Relaxed crystal structures

CsVF3 (P63/mmc), relaxed in r2SCAN+U:
{"group": "P6_3/mmc", "cell": {"a": 6.282, "c": 5.369}, "sites": [["Cs", "2d", "1/3", "2/3", 0.75], ["V", "2a", 0, 0, 0], ["F", "6h", 0.1461, 0.2922, 0.25]]}

Cs3VF5 (P63/mcm), relaxed in r2SCAN+U:
{"group": "P6_3/mcm", "cell": {"a": 8.381, "c": 6.269}, "sites": [["Cs", "6g", 0.5911, 0, 0.25], ["V", "2b", 0, 0, 0], ["F", "6g", 0.1749, 0, 0.25], ["F", "4d", "1/3", "2/3", 0]]}

Li7VF9 (Cm), relaxed in r2SCAN+U:
{"group": "Cm", "cell": {"a": 15.204, "b": 2.883, "c": 8.84, "beta": 127.43}, "sites": [["V", "2a", 0.003, 0, 0.006], ["Li", "2a", 0.0032, 0, 0.3489], ["Li", "2a", -0.0027, 0, 0.6495], ["Li", "2a", 0.1634, 0.5, 0.66], ["Li", "2a", 0.175, 0.5, 0.0008], ["Li", "2a", 0.8238, 0.5, 0.9961], ["Li", "2a", 0.8276, 0.5, 0.3278], ["Li", "2a", 0.7931, 0.5, 0.5797], ["F", "2a", 0.9919, 0.5, 0.1643], ["F", "2a", -0.0055, 0.5, 0.4981], ["F", "2a", 0.0019, 0.5, 0.8325], ["F", "2a", 0.1693, 0, 0.1427], ["F", "2a", 0.1569, 0, 0.5174], ["F", "2a", 0.1635, 0, 0.8321], ["F", "2a", 0.8323, 0, 0.8421], ["F", "2a", 0.8346, 0, 0.164], ["F", "2a", 0.8379, 0, 0.5005]]}

Li7VF9 (Cm), relaxed in r2SCAN+U:
{"group": "Cm", "cell": {"a": 15.298, "b": 2.879, "c": 8.563, "beta": 125.39}, "sites": [["V", "2a", 0, 0, 0], ["Li", "2a", 0.83, 0.5, 0.0261], ["Li", "2a", 0.1842, 0.5, 0.0268], ["Li", "2a", 0.769, 0, 0.6674], ["Li", "2a", 0.106, 0, 0.6883], ["Li", "2a", 0.0564, 0.5, 0.3687], ["Li", "2a", 0.2366, 0, 0.373], ["Li", "2a", 0.8977, 0, 0.4086], ["F", "2a", 0.8817, 0.5, 0.8483], ["F", "2a", 0.0823, 0, 0.8814], ["F", "2a", 0.23, 0.5, 0.8586], ["F", "2a", 0.1134, 0.5, 0.182], ["F", "2a", 0.9485, 0, 0.1766], ["F", "2a", 0.787, 0.5, 0.1989], ["F", "2a", 0.8181, 0, 0.5097], ["F", "2a", 0.0055, 0.5, 0.5192], ["F", "2a", 0.6618, 0.5, 0.513]]}
